Relaxed structures from a DFT study of an O vacancy holding one H in amorphous InGaZnO4 of low density (5.24 g/cm³)

They can include metastable forms and reference structures, such as a clean host or a free molecule. Learned potentials proposed many of the starting structures, and made any amorphous part.

A periodic cell (Ga24HIn24O95Zn24, charge -1), relaxed in r2SCAN:
168
Lattice="13.3354 0 0 0 13.3354 0 0 0 13.3354" pbc="T T T"
Ga 11.076 1.199 0.086
O 13.18 5.08 0.101
O 6.181 8.906 0.128
In 12.929 9.627 0.259
O 9.322 1.771 0.404
O 4.346 11.196 0.432
Zn 7.391 7.36 0.543
O 6.689 0.456 0.62
O 4.591 3.304 0.631
In 1.058 6.618 0.625
Ga 8.959 3.553 0.66
Ga 5.605 4.86 0.734
O 3.083 6.906 0.655
Zn 5.006 12.887 0.776
Zn 0.133 3.407 0.89
O 10.976 9.928 0.918
Ga 2.059 0.946 1.192
O 7.174 3.812 1.2
Zn 5.958 2.15 1.29
O 1.804 2.729 1.428
O 8.853 12.313 1.529
O 11.603 0.212 1.593
O 0.148 8.175 1.675
In 5.58 10.041 1.731
O 3.744 0.577 1.815
In 10.813 11.65 1.985
O 12.24 2.88 2.303
In 3.352 3.77 2.316
O 9.598 4.229 2.279
O 7.803 6.715 2.321
O 4.876 5.321 2.391
O 3.981 8.931 2.442
O 13.154 10.816 2.434
O 0.89 0.313 2.538
O 1.921 5.404 2.709
In 7.495 13.299 2.7
Ga 12.592 1.178 2.819
In 3.583 6.89 2.776
Zn 7.811 4.853 2.884
O 5.852 11.908 2.913
O 6.031 1.425 3.248
Ga 11.14 4.082 3.229
Ga 13.328 9.105 3.247
O 6.963 9.371 3.226
Ga 0.955 11.974 3.32
O 12.368 5.475 3.459
O 2.767 11.643 3.458
Ga 7.676 7.773 3.8
Ga 3.123 9.857 3.766
In 4.25 13.233 3.829
Ga 0.727 4.899 4.032
O 10.552 11.399 4.02
O 4.026 3.122 4.205
O 1.577 8.987 4.177
O 12.112 1.004 4.546
O 6.973 4.11 4.47
O 12.104 8.592 4.463
Ga 5.792 2.735 4.588
O 8.244 0.214 4.71
O 0.975 3.216 4.728
O 9.139 8.248 4.838
In 6.524 10.682 4.767
O 10.96 3.48 4.913
O 3.496 7.039 4.883
Zn 10.526 9.629 4.86
Zn 12.18 6.712 4.953
O 4.458 9.948 4.998
O 6.628 6.919 5.122
O 0.435 11.945 5.092
Ga 9.575 12.36 5.244
O 3.092 0.718 5.373
Zn 12.595 2.662 5.572
O 0.659 5.879 5.637
Zn 1.796 7.585 5.629
O 5.557 12.404 5.67
O 9.059 5.487 5.782
O 8.337 11.12 5.772
Ga 12.502 13.079 5.777
In 2.753 2.765 5.856
Ga 7.226 5.297 5.855
In 4.97 7.959 6.053
Ga 6.958 0.21 6.158
O 6.178 1.882 6.206
Zn 1.871 12.833 6.18
Ga 9.496 7.174 6.316
Zn 10.348 4.203 6.541
O 10.859 12.748 6.526
O 11.274 6.876 6.652
O 6.338 9.608 6.678
O 0.333 0.551 6.972
O 10.482 9.759 6.95
In 4.46 10.814 6.97
O 4.264 3.736 7.125
O 0.844 8.22 7.17
Zn 0.423 4.744 7.307
O 12.195 3.477 7.373
O 3.539 8.965 7.419
In 8.309 9.85 7.437
O 2.527 11.663 7.548
O 1.594 3.121 7.602
O 7.01 4.934 7.639
In 12.132 8.543 7.619
O 5.23 6.897 7.833
O 8.565 7.806 7.773
Zn 11.251 11.373 7.818
O 7.718 13.212 7.802
Zn 1.574 9.93 8.002
Zn 4.072 5.336 8.106
In 5.456 2.391 8.202
O 9.698 3.509 8.24
Ga 0.839 1.601 8.384
O 12.899 10.434 8.366
In 7.024 6.914 8.846
Ga 8.17 4.231 8.916
In 1.223 6.966 8.912
O 5.16 0.494 9.028
O 4.805 11.088 8.987
In 8.637 1.217 9.093
Ga 11.438 2.958 9.073
O 7.215 2.693 9.315
In 3.382 12.689 9.254
O 2.323 1.094 9.364
O 3.196 6.384 9.417
In 4.11 8.349 9.4
O 8.017 10.63 9.362
O 12.564 7.632 9.45
In 6.467 12.22 9.543
O 10.495 1.481 9.719
O 12.957 1.784 9.724
O 1.963 8.91 9.676
O 10.79 11.811 9.655
H 4.506 3.267 9.847
Zn 0.548 4.54 9.859
Zn 3.017 2.81 10.043
O 8.175 5.661 10.054
O 6.133 8.28 10.132
O 11.979 4.32 10.207
Zn 12.473 10.736 10.273
Zn 11.672 0.164 10.539
Ga 9.208 11.568 10.457
O 8.128 13.148 10.683
O 13.294 12.403 10.813
O 1.576 3.469 11.024
Ga 12.24 7.768 11.212
O 3.031 11.965 11.199
O 5.994 11.274 11.45
Zn 0.502 1.956 11.566
Zn 9.131 6.269 11.621
Zn 1.856 9.106 11.581
In 7.101 9.464 11.561
O 11.723 9.527 11.632
O 3.842 9.018 11.671
O 11.038 6.638 11.905
Ga 4.291 10.815 11.968
Ga 1.347 12.258 11.973
O 8.773 10.856 12.095
In 11.568 4.61 12.201
O 0.479 7.852 12.264
O 10.594 13.191 12.265
O 8.562 8.028 12.37
O 9.517 4.513 12.57
Zn 9.965 9.386 12.713
O 1.193 10.591 12.744
O 1.409 0.563 12.835
O 12.275 2.465 12.775
Zn 4.55 7.648 12.94
In 8.521 13.126 12.899
O 5.965 6.251 13.012

A periodic cell (Ga24HIn24O95Zn24, charge -1), relaxed in HSE06:
168
Lattice="13.3354 0 0 0 13.3354 0 0 0 13.3354" pbc="T T T"
Ga 11.069 1.21 0.095
O 13.183 5.082 0.105
O 6.176 8.909 0.142
In 12.922 9.642 0.249
O 9.319 1.79 0.399
O 4.376 11.195 0.419
O 6.685 0.464 0.611
In 1.044 6.632 0.597
Zn 7.38 7.358 0.552
O 4.589 3.305 0.653
Ga 8.962 3.568 0.659
Ga 5.591 4.86 0.742
O 3.053 6.926 0.675
Zn 4.996 12.897 0.785
Zn 0.135 3.41 0.904
O 10.98 9.964 0.897
Ga 2.057 0.949 1.202
O 7.178 3.831 1.192
Zn 5.98 2.165 1.288
O 1.809 2.728 1.448
O 8.832 12.338 1.512
O 11.575 0.208 1.599
O 0.123 8.175 1.641
In 5.572 10.04 1.736
O 3.731 0.562 1.836
In 10.77 11.659 1.971
O 12.233 2.864 2.305
In 3.353 3.769 2.334
O 9.603 4.231 2.278
O 7.801 6.728 2.336
O 4.855 5.33 2.386
O 13.173 10.808 2.424
O 0.871 0.298 2.519
O 3.995 8.924 2.459
O 1.936 5.394 2.735
In 7.478 13.295 2.698
Ga 12.582 1.163 2.818
In 3.57 6.889 2.785
Zn 7.822 4.859 2.886
O 5.844 11.912 2.907
O 6.041 1.432 3.241
Ga 11.138 4.065 3.231
Ga 13.332 9.101 3.217
O 6.95 9.384 3.237
Ga 0.959 11.968 3.311
O 12.367 5.448 3.475
O 2.767 11.632 3.457
Ga 7.666 7.787 3.809
Ga 3.124 9.848 3.772
In 4.243 13.216 3.832
Ga 0.733 4.9 4.041
O 10.508 11.378 3.989
O 1.577 8.97 4.146
O 4.034 3.124 4.216
O 12.104 8.584 4.419
O 6.969 4.118 4.473
O 12.136 1.001 4.551
Ga 5.8 2.732 4.587
O 8.247 0.204 4.694
O 0.982 3.227 4.744
O 9.128 8.258 4.842
Zn 10.539 9.614 4.849
In 6.511 10.681 4.776
O 10.936 3.454 4.907
Zn 12.183 6.719 4.945
O 3.505 7.067 4.884
O 4.445 9.957 5.015
O 6.626 6.926 5.127
O 0.441 11.953 5.079
Ga 9.571 12.346 5.232
O 3.091 0.709 5.363
Zn 12.59 2.671 5.564
O 0.659 5.891 5.631
Zn 1.789 7.591 5.621
O 5.563 12.405 5.66
O 9.064 5.504 5.78
O 8.312 11.144 5.787
Ga 12.517 13.081 5.782
In 2.76 2.748 5.855
Ga 7.236 5.308 5.85
Ga 6.967 0.206 6.146
In 4.972 7.952 6.069
O 6.182 1.874 6.2
Zn 1.875 12.82 6.188
Ga 9.497 7.189 6.318
Zn 10.337 4.196 6.532
O 10.873 12.714 6.496
O 11.274 6.909 6.642
O 6.338 9.6 6.663
O 10.482 9.751 6.946
O 0.338 0.509 7.005
In 4.461 10.797 6.978
O 4.254 3.694 7.161
O 0.847 8.23 7.174
Zn 0.431 4.734 7.296
O 12.193 3.482 7.365
O 3.571 8.954 7.445
In 8.305 9.852 7.422
O 1.58 3.095 7.571
O 7.025 4.949 7.63
In 12.137 8.544 7.63
O 2.541 11.654 7.557
O 5.24 6.88 7.839
O 8.556 7.819 7.768
Zn 11.236 11.363 7.824
O 7.702 13.254 7.807
Zn 1.571 9.931 8.024
Zn 4.094 5.314 8.129
In 5.47 2.37 8.204
O 9.712 3.558 8.256
Ga 0.848 1.593 8.389
O 12.885 10.425 8.381
In 7.029 6.926 8.844
Ga 8.171 4.249 8.911
In 1.229 6.966 8.901
O 4.822 11.131 8.961
O 5.166 0.511 9.076
In 8.625 1.223 9.111
Ga 11.444 2.97 9.063
O 7.226 2.706 9.303
O 8.021 10.673 9.314
In 3.396 12.693 9.255
O 2.337 1.088 9.36
O 3.195 6.374 9.422
O 12.571 7.625 9.443
In 4.11 8.311 9.409
In 6.471 12.229 9.541
O 10.502 1.469 9.644
O 12.963 1.786 9.722
O 1.974 8.892 9.675
O 10.778 11.809 9.662
H 4.542 3.266 9.869
Zn 0.573 4.524 9.884
O 8.162 5.675 10.049
Zn 3.052 2.775 10.101
O 6.137 8.29 10.123
O 12 4.297 10.227
Zn 12.459 10.755 10.284
Ga 9.191 11.569 10.45
Zn 11.657 0.171 10.529
O 8.123 13.156 10.693
O 13.282 12.412 10.841
O 1.599 3.451 11.05
Ga 12.246 7.766 11.2
O 3.029 11.951 11.187
O 5.994 11.25 11.424
Zn 0.5 1.952 11.569
Zn 9.138 6.271 11.613
Zn 1.862 9.102 11.579
In 7.087 9.449 11.581
O 11.728 9.516 11.634
O 3.847 9.016 11.672
O 11.048 6.632 11.881
Ga 4.297 10.812 11.959
Ga 1.353 12.258 11.974
O 8.76 10.836 12.069
In 11.578 4.616 12.202
O 0.483 7.844 12.244
O 10.568 13.226 12.26
O 8.554 8.022 12.379
O 9.539 4.521 12.578
Zn 9.961 9.389 12.702
O 1.18 10.588 12.731
O 1.436 0.555 12.841
O 12.278 2.461 12.788
In 8.513 13.166 12.896
O 5.945 6.251 13.026
Zn 4.532 7.644 12.953

A periodic cell (Ga24HIn24O95Zn24, charge +1), relaxed in r2SCAN:
168
Lattice="13.3354 0 0 0 13.3354 0 0 0 13.3354" pbc="T T T"
O 0.091 5.014 0.021
O 6.24 9.035 0.05
Ga 11.115 1.23 0.102
In 12.816 9.759 0.336
O 9.376 1.818 0.43
O 6.724 0.522 0.544
O 4.726 3.353 0.459
In 1.149 6.674 0.515
Zn 7.417 7.471 0.476
Ga 5.691 4.949 0.586
O 3.157 6.958 0.636
O 4.466 11.333 0.571
Ga 9.104 3.623 0.673
O 10.848 9.992 0.898
Zn 5.032 13.086 0.904
Zn 0.158 3.394 0.983
O 7.305 4 1.044
Zn 6.212 2.308 1.124
Ga 2 0.861 1.407
O 1.827 2.671 1.522
O 0.06 8.149 1.54
O 11.588 0.164 1.573
O 8.813 12.385 1.582
In 5.65 10.069 1.738
O 3.683 0.508 2.028
In 3.472 3.771 2.111
In 10.704 11.65 2.079
O 12.17 2.871 2.322
O 4.97 5.318 2.279
O 7.766 6.82 2.273
O 9.619 4.235 2.372
O 12.914 10.729 2.44
O 4.095 8.885 2.48
O 0.771 0.313 2.732
O 2.027 5.357 2.691
In 7.511 0.093 2.758
Zn 7.81 4.947 2.829
In 3.685 6.852 2.753
Ga 12.449 1.164 2.867
O 6.351 1.751 3.037
O 5.912 11.982 2.969
O 2.458 11.367 3.054
Ga 13.226 8.979 3.184
Ga 11.159 4.094 3.321
O 6.931 9.464 3.28
Ga 0.742 11.882 3.298
O 12.406 5.497 3.358
Ga 3.007 9.704 3.692
Ga 7.631 7.843 3.777
In 4.047 12.607 3.821
Ga 0.738 4.847 3.906
O 4.076 3.145 4.058
O 1.472 8.811 4.108
O 10.473 11.497 4.141
O 6.949 4.234 4.418
Ga 5.859 2.786 4.477
O 12.031 8.532 4.456
O 11.814 0.982 4.553
O 0.784 3.117 4.582
O 3.539 7.225 4.848
O 9.092 8.388 4.769
In 6.47 10.757 4.825
O 8.087 0.256 4.875
Zn 12.174 6.654 4.904
Zn 10.528 9.688 4.891
O 4.197 10.503 4.85
O 2.854 0.297 5.125
In 2.576 2.276 5.107
O 11.208 3.69 5.115
O 6.599 6.993 5.127
O 0.178 11.807 5.054
Ga 9.388 12.38 5.369
O 9.079 5.668 5.505
O 0.7 5.777 5.547
Zn 1.778 7.468 5.587
Zn 12.57 2.477 5.717
Ga 12.23 12.954 5.674
Ga 7.288 5.379 5.792
O 5.487 12.47 5.781
O 8.246 11.084 5.91
O 5.976 2.099 6.222
Ga 9.434 7.334 6.231
In 4.961 7.831 6.232
Zn 1.586 12.714 6.192
Ga 6.72 0.405 6.266
Zn 10.46 4.715 6.484
O 11.2 6.769 6.608
O 6.146 9.618 6.643
O 10.702 12.672 6.648
O 0.113 0.566 6.785
O 2.279 3.014 7.026
Zn 0.919 4.53 7.04
O 10.411 9.563 6.981
In 4.347 10.918 6.961
O 0.859 8.027 7.217
O 2.284 11.442 7.363
H 3.08 3.225 7.533
O 3.594 8.96 7.467
In 8.127 9.802 7.528
O 7.269 4.947 7.574
In 12.1 8.372 7.643
O 12.972 3.024 7.696
O 8.37 7.754 7.672
Zn 1.416 9.797 7.723
Zn 11.114 11.21 7.847
O 5.12 6.57 7.881
O 7.318 0.002 7.975
O 10.252 4.145 8.282
O 12.786 10.294 8.323
Ga 0.591 1.383 8.377
In 5.568 3.074 8.421
O 1.748 5.233 8.659
O 2.204 0.642 8.824
Zn 3.843 5.469 8.846
Ga 8.538 4.406 8.871
In 6.919 6.828 8.885
O 4.526 11.361 9.001
In 8.563 1.199 9.124
Ga 11.629 3.089 9.085
In 1.421 7.288 9.21
O 7.53 2.926 9.271
O 10.491 1.641 9.369
In 2.409 11.948 9.439
O 12.71 7.512 9.461
In 4.174 8.838 9.53
O 8.07 10.522 9.451
O 5.097 1.231 9.618
O 2.03 9.598 9.703
O 10.817 11.853 9.7
In 6.029 12.678 9.724
O 12.954 1.452 9.952
O 3.28 6.967 10.008
O 6.171 8.42 10.007
Zn 3.331 1.689 10.073
Zn 1.077 4.094 10.056
O 8.269 5.771 10.059
Zn 12.542 10.742 10.245
O 12.494 4.207 10.289
Zn 11.473 0.282 10.434
Ga 9.147 11.632 10.419
O 0.523 12.095 10.605
O 8.09 13.21 10.688
O 2.044 2.762 10.938
Ga 12.35 7.77 11.228
In 7.169 9.574 11.446
O 6.014 11.384 11.397
O 3.147 12.19 11.445
Zn 9.235 6.307 11.644
Zn 0.564 1.773 11.71
Zn 1.923 9.202 11.666
O 3.889 9.233 11.742
O 11.832 9.528 11.651
O 11.159 6.624 11.879
O 0.718 7.711 11.997
Ga 4.39 10.987 12.129
O 8.799 10.978 12.112
In 11.752 4.621 12.183
Ga 1.436 12.181 12.214
O 10.621 13.318 12.176
O 8.607 8.085 12.289
O 9.71 4.531 12.562
Zn 9.947 9.449 12.66
O 12.365 2.466 12.828
O 6.004 6.372 12.895
Zn 4.581 7.733 12.873
In 8.535 13.159 12.916
O 1.228 10.535 12.966
O 1.248 0.426 13.095

A periodic cell (Ga24HIn24O95Zn24, charge +1), relaxed in HSE06:
168
Lattice="13.3354 0 0 0 13.3354 0 0 0 13.3354" pbc="T T T"
O 0.066 5.013 0.041
O 6.242 9.047 0.046
Ga 11.092 1.243 0.127
In 12.809 9.786 0.331
O 9.358 1.835 0.435
O 6.706 0.514 0.511
O 4.732 3.355 0.47
In 1.125 6.68 0.467
Zn 7.407 7.486 0.477
O 4.501 11.298 0.521
Ga 5.686 4.949 0.605
Ga 9.095 3.637 0.668
O 3.11 6.986 0.671
O 10.852 10.041 0.877
Zn 5.021 13.056 0.89
Zn 0.161 3.384 0.991
O 7.304 4.014 1.049
Zn 6.231 2.305 1.107
Ga 2 0.841 1.39
O 1.837 2.65 1.507
O 0.043 8.153 1.488
O 11.554 0.169 1.595
O 8.792 12.41 1.582
In 5.635 10.054 1.738
O 3.67 0.461 2.018
In 3.469 3.763 2.104
In 10.668 11.664 2.073
O 12.177 2.849 2.334
O 4.934 5.329 2.274
O 7.754 6.841 2.288
O 9.632 4.249 2.356
O 12.933 10.717 2.422
O 4.111 8.871 2.52
O 0.759 0.287 2.697
O 2.055 5.321 2.735
In 7.487 0.078 2.767
Zn 7.832 4.963 2.831
In 3.655 6.847 2.779
Ga 12.451 1.145 2.879
O 6.394 1.765 3.025
O 5.887 11.98 2.961
Ga 13.24 8.966 3.141
O 2.461 11.342 3.074
Ga 11.167 4.085 3.303
O 12.418 5.472 3.348
O 6.91 9.484 3.293
Ga 0.746 11.867 3.288
Ga 3.015 9.686 3.723
Ga 7.61 7.863 3.787
In 4.033 12.592 3.825
Ga 0.742 4.834 3.917
O 4.088 3.09 4.017
O 1.476 8.772 4.067
O 10.439 11.477 4.114
O 6.936 4.256 4.415
O 12.03 8.518 4.389
Ga 5.873 2.79 4.461
O 11.86 0.974 4.581
O 0.79 3.105 4.59
O 9.079 8.404 4.761
In 6.451 10.761 4.838
O 8.094 0.243 4.868
Zn 12.18 6.659 4.873
O 3.541 7.258 4.88
Zn 10.548 9.672 4.867
O 4.174 10.51 4.894
O 0.176 11.809 5.038
O 2.831 0.282 5.116
In 2.587 2.259 5.079
O 11.181 3.683 5.095
O 6.575 7.016 5.143
Ga 9.387 12.359 5.361
O 9.06 5.706 5.5
O 0.686 5.779 5.537
Zn 1.761 7.477 5.603
Zn 12.559 2.498 5.703
Ga 12.248 12.948 5.709
Ga 7.279 5.406 5.78
O 5.493 12.481 5.754
O 8.225 11.097 5.929
O 5.983 2.106 6.206
Ga 9.445 7.37 6.225
Zn 1.589 12.662 6.189
Ga 6.721 0.41 6.252
In 4.957 7.847 6.269
Zn 10.45 4.746 6.441
O 11.202 6.774 6.578
O 6.147 9.631 6.648
O 10.706 12.623 6.632
O 0.118 0.472 6.868
O 2.347 3.115 6.924
Zn 0.94 4.535 7.026
O 10.431 9.524 6.959
In 4.361 10.928 6.999
O 0.876 8.02 7.245
O 2.273 11.441 7.433
H 3.121 3.261 7.479
O 3.651 8.998 7.537
In 8.125 9.806 7.522
O 7.24 4.991 7.566
In 12.124 8.34 7.647
O 12.961 2.989 7.696
O 8.364 7.768 7.655
Zn 1.427 9.787 7.859
Zn 11.104 11.172 7.859
O 7.306 0.065 7.976
O 5.081 6.661 7.987
O 10.23 4.171 8.24
O 12.767 10.253 8.341
Ga 0.537 1.369 8.415
In 5.583 3.09 8.429
O 1.696 5.197 8.669
O 2.235 0.842 8.839
Ga 8.527 4.438 8.839
Zn 3.868 5.359 8.889
In 6.942 6.855 8.884
O 4.537 11.686 8.899
Ga 11.592 3.137 9.046
In 8.579 1.223 9.099
O 7.549 2.944 9.229
O 10.499 1.665 9.32
In 1.393 7.214 9.267
In 2.519 12.186 9.394
O 12.664 7.448 9.453
O 8.172 10.44 9.459
In 4.153 8.557 9.55
O 5.112 1.359 9.723
O 2.01 9.285 9.713
O 10.825 11.868 9.711
In 6.033 12.81 9.765
O 12.966 1.388 10.011
O 8.279 5.785 10.041
O 6.176 8.408 10.024
Zn 1.04 4.105 10.097
O 3.258 6.755 10.103
Zn 3.345 1.859 10.153
Zn 12.574 10.759 10.236
O 12.448 4.175 10.303
Zn 11.418 0.315 10.442
Ga 9.149 11.633 10.415
O 0.657 12.031 10.525
O 8.101 13.227 10.655
O 2.019 2.837 11.05
Ga 12.336 7.769 11.212
O 6.023 11.364 11.313
In 7.181 9.573 11.434
O 3.2 12.17 11.427
Zn 9.243 6.32 11.634
O 11.854 9.531 11.648
Zn 0.559 1.761 11.743
Zn 1.922 9.168 11.672
O 3.899 9.19 11.718
O 11.161 6.623 11.887
O 0.712 7.653 11.949
Ga 4.428 10.937 12.082
O 8.786 11.006 12.111
O 10.585 0.015 12.189
In 11.741 4.625 12.197
Ga 1.493 12.15 12.172
O 8.61 8.1 12.29
O 9.71 4.536 12.561
Zn 9.944 9.474 12.652
O 12.351 2.461 12.853
O 5.992 6.37 12.918
Zn 4.56 7.709 12.892
O 1.214 10.522 12.928
In 8.523 13.169 12.921
O 1.275 0.381 13.072

A periodic cell (Ga24HIn24O95Zn24, charge +1), relaxed in r2SCAN:
168
Lattice="13.3354 0 0 0 13.3354 0 0 0 13.3354" pbc="T T T"
O 13.158 5.107 0.14
Zn 4.761 0.07 0.234
Ga 11.033 1.234 0.168
O 6.182 8.968 0.203
In 12.813 9.798 0.301
O 6.659 0.548 0.442
O 9.285 1.837 0.39
O 4.588 3.375 0.479
In 1.093 6.648 0.495
O 4.525 11.5 0.525
Ga 8.98 3.639 0.595
Ga 5.574 4.946 0.614
O 3.098 6.961 0.638
Zn 7.349 7.379 0.616
O 10.827 9.9 0.839
Zn 0.065 3.425 0.927
O 7.187 3.965 1.036
Zn 6.074 2.29 1.082
Ga 1.918 0.939 1.246
O 8.705 12.286 1.388
O 1.72 2.728 1.499
O 0.092 8.197 1.5
O 11.429 0.204 1.693
O 3.635 0.6 1.761
In 5.59 10.148 1.767
In 10.614 11.606 1.928
In 3.367 3.782 2.171
O 9.546 4.325 2.23
O 12.065 2.866 2.261
O 4.9 5.323 2.322
O 7.695 6.724 2.387
O 12.889 10.734 2.407
O 4.032 8.948 2.473
In 7.421 0.036 2.553
O 0.708 0.314 2.551
O 1.984 5.43 2.654
In 3.63 6.905 2.748
Zn 7.704 4.841 2.842
Ga 12.431 1.201 2.886
O 2.417 11.408 2.921
O 6.175 1.624 2.954
O 5.901 11.935 3.026
Ga 11.082 4.176 3.181
Ga 13.201 8.982 3.16
Ga 0.7 11.917 3.226
O 12.378 5.527 3.334
O 6.856 9.322 3.331
In 3.981 12.732 3.478
Ga 2.969 9.795 3.689
Ga 0.728 4.955 3.9
Ga 7.537 7.709 3.911
O 10.412 11.267 3.952
O 3.981 3.144 4.119
O 1.452 8.875 4.098
Ga 5.758 2.661 4.397
O 6.978 4.027 4.443
O 12.014 8.48 4.425
O 0.773 3.209 4.508
O 8.254 0.173 4.591
O 12.032 1.088 4.653
Zn 10.435 9.519 4.833
O 4.122 10.661 4.83
In 6.49 10.742 4.779
O 10.886 3.809 4.945
Zn 12.102 6.603 4.936
O 3.528 7.238 4.856
O 9.03 8.131 4.941
O 2.983 0.359 4.996
O 0.313 11.936 5.037
O 6.615 6.689 5.242
Ga 9.582 12.328 5.18
In 2.484 2.317 5.272
Zn 12.431 2.807 5.518
O 0.699 5.876 5.543
Zn 1.77 7.588 5.626
O 8.329 11.151 5.819
Ga 12.529 13.16 5.867
Ga 7.039 0.217 6.045
O 5.934 1.747 6
Ga 7.143 5.012 5.978
O 5.776 12.253 6.092
Zn 1.862 12.605 6.086
In 5.014 7.657 6.233
O 8.864 5.404 6.428
Ga 9.37 7.144 6.471
O 6.246 9.422 6.475
O 10.864 12.684 6.49
Zn 10.551 4.451 6.735
O 11.187 6.742 6.652
O 10.436 9.592 6.933
In 4.461 10.719 6.923
O 0.507 0.496 7.004
Zn 0.825 4.574 7.067
O 2.04 2.912 7.189
O 0.931 8.259 7.237
O 12.404 3.635 7.325
In 8.21 9.79 7.349
In 12.157 8.42 7.543
O 3.74 8.796 7.507
O 2.561 11.611 7.539
O 6.88 4.047 7.575
O 7.775 0.532 7.731
O 5.291 6.255 7.833
Zn 11.13 11.262 7.757
O 8.4 7.818 7.898
Zn 1.387 10.109 7.973
In 6.2 2.067 8.115
Ga 1.245 1.625 8.299
O 12.791 10.373 8.295
O 9.922 3.547 8.426
O 1.74 5.319 8.656
Zn 3.666 5.785 8.667
Ga 8.248 4.156 8.931
In 6.873 6.943 9.021
O 4.808 11.027 9.001
O 5.222 0.499 9.082
Ga 11.762 3.11 9.079
O 7.995 10.866 9.102
In 9.054 1.29 9.218
In 1.388 7.405 9.243
In 3.422 12.626 9.253
O 12.651 7.549 9.397
O 2.46 1.029 9.559
O 0.116 2.274 9.57
In 4.125 8.969 9.624
O 10.815 11.767 9.628
In 6.487 12.27 9.59
O 10.991 1.463 9.664
O 7.534 2.616 9.697
O 1.933 9.457 9.756
O 8.123 5.646 9.974
O 3.311 7.05 10.028
Zn 0.998 4.172 10.098
O 6.146 8.478 10.123
O 12.346 4.468 10.247
Zn 12.525 10.697 10.212
Ga 9.206 11.496 10.36
O 8.263 13.149 10.635
Zn 11.664 -0.001 10.688
O 0 12.389 10.767
Ga 12.317 7.727 11.175
O 3.056 11.989 11.245
Zn 3.094 1.811 11.371
O 1.883 3.236 11.504
O 6.045 11.323 11.455
Zn 0.392 1.97 11.598
Zn 9.09 6.236 11.597
O 11.855 9.492 11.622
Zn 1.877 9.208 11.713
In 7.098 9.473 11.691
O 3.855 9.23 11.828
O 11.01 6.719 11.858
O 0.699 7.639 11.936
O 8.838 10.676 11.926
Ga 1.356 12.253 11.971
H 4.292 1.007 12.132
Ga 4.358 10.988 12.133
In 11.623 4.698 12.15
O 10.585 13.207 12.336
O 8.5 7.927 12.393
O 9.576 4.507 12.456
Zn 9.989 9.204 12.608
O 1.388 0.56 12.831
O 12.238 2.463 12.784
O 1.155 10.646 12.844
In 8.47 13.248 12.821
O 5.946 6.35 12.92
Zn 4.524 7.703 12.897
